Relaxed structures: Fr2Ga2P2O

In Fr2Ga2P2O, every P atom was replaced by Sb or Bi. Each began in the structure of Fr2Ga2P2O, and the atoms and the lattice relaxed within its symmetry.

Fr2Ga2P2O (C2/m), relaxed in r2SCAN+D3(BJ)-ATM (our DFT code):
{"group": "C2/m", "cell": {"a": 12.115, "b": 3.995, "c": 8.622, "beta": 120.8}, "sites": [["Fr", "4i", 0.0695, 0.5, 0.3377], ["Ga", "4i", 0.17, 0, 0.0503], ["O", "2a", 0, 0, 0], ["P", "4i", 0.2094, 0, 0.7984]]}

Fr2Ga2P2O (C2/m), relaxed in TM (VASP):
{"group": "C2/m", "cell": {"a": 12.124, "b": 3.973, "c": 8.539, "beta": 121.35}, "sites": [["Fr", "4i", 0.0695, 0.5, 0.3348], ["Ga", "4i", 0.1719, 0, 0.0479], ["O", "2a", 0, 0, 0], ["P", "4i", 0.2067, 0, 0.7925]]}

Fr2Ga2Sb2O (C2/m), relaxed in r2SCAN+D3(BJ)-ATM (our DFT code):
{"group": "C2/m", "cell": {"a": 12.976, "b": 4.435, "c": 8.957, "beta": 121.51}, "sites": [["Fr", "4i", 0.0587, 0.5, 0.3219], ["Ga", "4i", 0.1592, 0, 0.0502], ["O", "2a", 0, 0, 0], ["Sb", "4i", 0.2083, 0, 0.7827]]}

Fr2Ga2Sb2O (C2/m), relaxed in TM (VASP):
{"group": "C2/m", "cell": {"a": 13.009, "b": 4.414, "c": 8.821, "beta": 121.93}, "sites": [["Fr", "4i", 0.0558, 0.5, 0.3136], ["Ga", "4i", 0.1614, 0, 0.0521], ["O", "2a", 0, 0, 0], ["Sb", "4i", 0.2059, 0, 0.7776]]}

Fr2Ga2Bi2O (C2/m), relaxed in r2SCAN+D3(BJ)-ATM (our DFT code):
{"group": "C2/m", "cell": {"a": 13.204, "b": 4.572, "c": 9.006, "beta": 122.03}, "sites": [["Bi", "4i", 0.2054, 0, 0.7751], ["Fr", "4i", 0.0549, 0.5, 0.3126], ["Ga", "4i", 0.1576, 0, 0.0521], ["O", "2a", 0, 0, 0]]}

Fr2Ga2Bi2O (C2/m), relaxed in TM (VASP):
{"group": "C2/m", "cell": {"a": 13.221, "b": 4.564, "c": 8.836, "beta": 122.57}, "sites": [["Bi", "4i", 0.2023, 0, 0.7684], ["Fr", "4i", 0.0517, 0.5, 0.3034], ["Ga", "4i", 0.1601, 0, 0.0547], ["O", "2a", 0, 0, 0]]}
